Relaxed structures: BaSn3O4

In BaSn3O4, one Sn atom in 12 was replaced by Li, Au or Bi. All runs used one cell of 32 atoms, in which the atoms and the lattice relaxed.

Li substituting for Sn in BaSn3O4 (P-62c), 1 in 12, relaxed in r2SCAN:
32
Lattice="7.6807 0.0682 0 -3.7809 6.6651 0 0 0 12.1181" pbc="T T T"
O -1.333 2.565 0.012
O 2.318 4.141 0.009
Li 2.679 0.948 1.515
Sn 5.787 1.353 1.515
O 3.972 2.344 1.515
Sn 3.708 4.405 1.515
Ba -0.048 4.602 1.515
O -1.333 2.565 3.017
O 2.318 4.141 3.021
O 2.962 0.047 3.102
Ba 3.808 2.202 4.449
Sn -1.775 5.676 4.514
Sn -0.038 2.335 4.592
O -0.001 4.458 4.638
Sn 1.882 5.456 4.557
O 2.887 0.033 6.085
O 6.196 2.582 6.055
O 2.378 4.131 6.062
Sn 2.011 1.146 7.574
Sn 5.722 1.269 7.574
O 3.834 2.244 7.574
Sn 3.763 4.366 7.574
Ba -0.038 4.471 7.574
O 2.887 0.033 9.063
O 6.196 2.582 9.093
O 2.378 4.131 9.085
O -0.001 4.458 10.51
Sn -0.038 2.335 10.556
Sn 1.882 5.456 10.59
Sn -1.775 5.676 10.634
Ba 3.808 2.202 10.698
O 2.962 0.047 12.045

Li substituting for Sn in BaSn3O4 (P-62c), 1 in 12, relaxed in PBEsol:
32
Lattice="7.5673 0.0633 0 -3.7285 6.5702 0 0 0 12.0557" pbc="T T T"
O -1.293 2.51 0.015
O 2.276 4.076 0.006
Li 2.602 0.949 1.507
Sn 5.702 1.276 1.507
O 3.912 2.306 1.507
Sn 3.677 4.371 1.507
Ba -0.042 4.522 1.507
O -1.293 2.51 2.999
O 2.276 4.076 3.007
O 2.927 0.049 3.08
Ba 3.758 2.178 4.426
Sn 1.856 5.42 4.532
Sn -1.791 5.588 4.485
Sn -0.005 2.273 4.586
O -0.009 4.392 4.623
O 6.087 2.548 6.025
O 2.34 4.069 6.029
O 2.849 0.032 6.053
Sn 1.938 1.139 7.535
Sn 5.636 1.208 7.535
O 3.768 2.212 7.535
Sn 3.735 4.334 7.535
Ba -0.038 4.411 7.535
O 2.849 0.032 9.016
O 6.087 2.548 9.045
O 2.34 4.069 9.04
O -0.009 4.392 10.447
Sn -0.005 2.273 10.484
Sn 1.856 5.42 10.538
Ba 3.758 2.178 10.643
Sn -1.791 5.588 10.585
O 2.927 0.049 11.989

Au substituting for Sn in BaSn3O4 (P-62c), 1 in 12, relaxed in r2SCAN:
32
Lattice="7.6765 -0.1425 0 -3.974 6.8167 0 0 0 12.3322" pbc="T T T"
O -1.388 2.504 0.018
O 2.378 4.258 0.014
Au 2.431 0.178 1.542
Sn 5.585 1.155 1.542
O 3.917 2.38 1.542
Ba 0.098 4.215 1.542
Sn 3.742 4.413 1.542
O -1.388 2.504 3.065
O 2.378 4.258 3.069
O 2.654 0.247 3.507
O -0.07 4.533 4.522
Ba 3.71 2.266 4.588
Sn 1.81 5.527 4.643
Sn -0.131 2.366 4.705
Sn -1.934 5.593 4.729
O 6.112 2.523 6.173
O 2.237 4.176 6.165
O -1.046 6.642 6.259
Sn 1.966 0.927 7.708
Sn 5.601 1.209 7.708
O 3.699 2.192 7.708
Sn 3.625 4.327 7.708
Ba -0.085 4.52 7.708
O 6.112 2.523 9.242
O -1.046 6.642 9.156
O 2.237 4.176 9.251
Sn -0.131 2.366 10.711
Sn -1.934 5.593 10.687
Ba 3.71 2.266 10.827
Sn 1.81 5.527 10.773
O -0.07 4.533 10.893
O 2.654 0.247 11.908

Au substituting for Sn in BaSn3O4 (P-62c), 1 in 12, relaxed in PBEsol:
32
Lattice="7.5062 -0.2518 0 -3.9832 6.7972 0 0 0 12.2749" pbc="T T T"
O -1.424 2.497 0.022
O 2.336 4.194 0.017
Au 2.222 0.078 1.534
Sn 5.396 1.004 1.534
O 3.703 2.202 1.534
Ba 0.08 4.183 1.534
Sn 3.719 4.263 1.534
O -1.424 2.497 3.047
O 2.336 4.194 3.052
O 2.438 0.223 3.488
O -0.099 4.532 4.427
Ba 3.573 2.174 4.579
Sn 1.796 5.491 4.617
Sn -0.129 2.349 4.677
Sn -1.991 5.493 4.728
O -1.564 2.696 6.146
O 2.126 4.099 6.137
O -1.08 6.597 6.219
Sn 1.85 0.842 7.672
Sn 5.447 1.097 7.672
O 3.564 2.126 7.672
Sn 3.534 4.246 7.672
Ba -0.124 4.501 7.672
O -1.08 6.597 9.124
O -1.564 2.696 9.197
O 2.126 4.099 9.206
Sn -1.991 5.493 10.615
Sn -0.129 2.349 10.666
Sn 1.796 5.491 10.727
Ba 3.573 2.174 10.764
O -0.099 4.532 10.916
O 2.438 0.223 11.855

Bi substituting for Sn in BaSn3O4 (P-62c), 1 in 12, spin-polarized, relaxed in r2SCAN:
32
Lattice="7.6646 -0.0301 0 -3.857 6.7559 0 0 0 12.087" pbc="T T T"
O -1.418 2.557 0.018
O 2.388 4.199 0.004
Bi 1.679 0.936 1.511
Sn 5.651 1.208 1.511
O 3.841 2.227 1.511
Sn 3.806 4.346 1.511
Ba 0.001 4.541 1.511
O 2.847 0.017 3.042
O -1.418 2.557 3.004
O 2.388 4.199 3.018
Ba 3.802 2.224 4.474
Sn -0.055 2.377 4.527
O -0.005 4.522 4.505
Sn 1.912 5.509 4.534
Sn -1.84 5.618 4.565
O -1.441 2.603 6.039
O 2.358 4.15 6.039
O -0.921 6.732 6.043
Sn 2.035 1.067 7.554
Sn 5.734 1.24 7.554
O 3.833 2.223 7.554
Sn 3.755 4.356 7.554
Ba 0.008 4.513 7.554
O -1.441 2.603 9.07
O 2.358 4.15 9.07
O -0.921 6.732 9.066
Sn -1.84 5.618 10.544
Ba 3.802 2.224 10.635
Sn -0.055 2.377 10.582
O -0.005 4.522 10.604
Sn 1.912 5.509 10.575
O 2.847 0.017 12.066

Bi substituting for Sn in BaSn3O4 (P-62c), 1 in 12, spin-polarized, relaxed in PBEsol:
32
Lattice="7.5479 -0.0583 0 -3.8235 6.6471 0 0 0 12.0136" pbc="T T T"
O -1.423 2.516 0.021
O 2.333 4.115 0.007
Bi 1.676 0.955 1.502
Sn 5.55 1.109 1.502
O 3.727 2.186 1.502
Sn 3.757 4.323 1.502
Ba -0.017 4.45 1.502
O 2.824 -0.011 3.015
O -1.423 2.516 2.982
O 2.333 4.115 2.997
Ba 3.741 2.182 4.466
Sn -0.036 2.29 4.494
O -0.017 4.437 4.475
Sn -1.871 5.493 4.535
Sn 1.877 5.455 4.505
O -1.433 2.557 6.001
O 2.305 4.066 6.001
O -0.929 6.614 6.003
Sn 1.949 1.042 7.509
Sn 5.637 1.143 7.509
O 3.762 2.174 7.509
Sn 3.714 4.304 7.509
Ba -0.006 4.425 7.509
O -1.433 2.557 9.016
O 2.305 4.066 9.016
O -0.929 6.614 9.015
Sn -0.036 2.29 10.523
O -0.017 4.437 10.542
Sn -1.871 5.493 10.482
Sn 1.877 5.455 10.512
Ba 3.741 2.182 10.551
O 2.824 -0.011 12.002
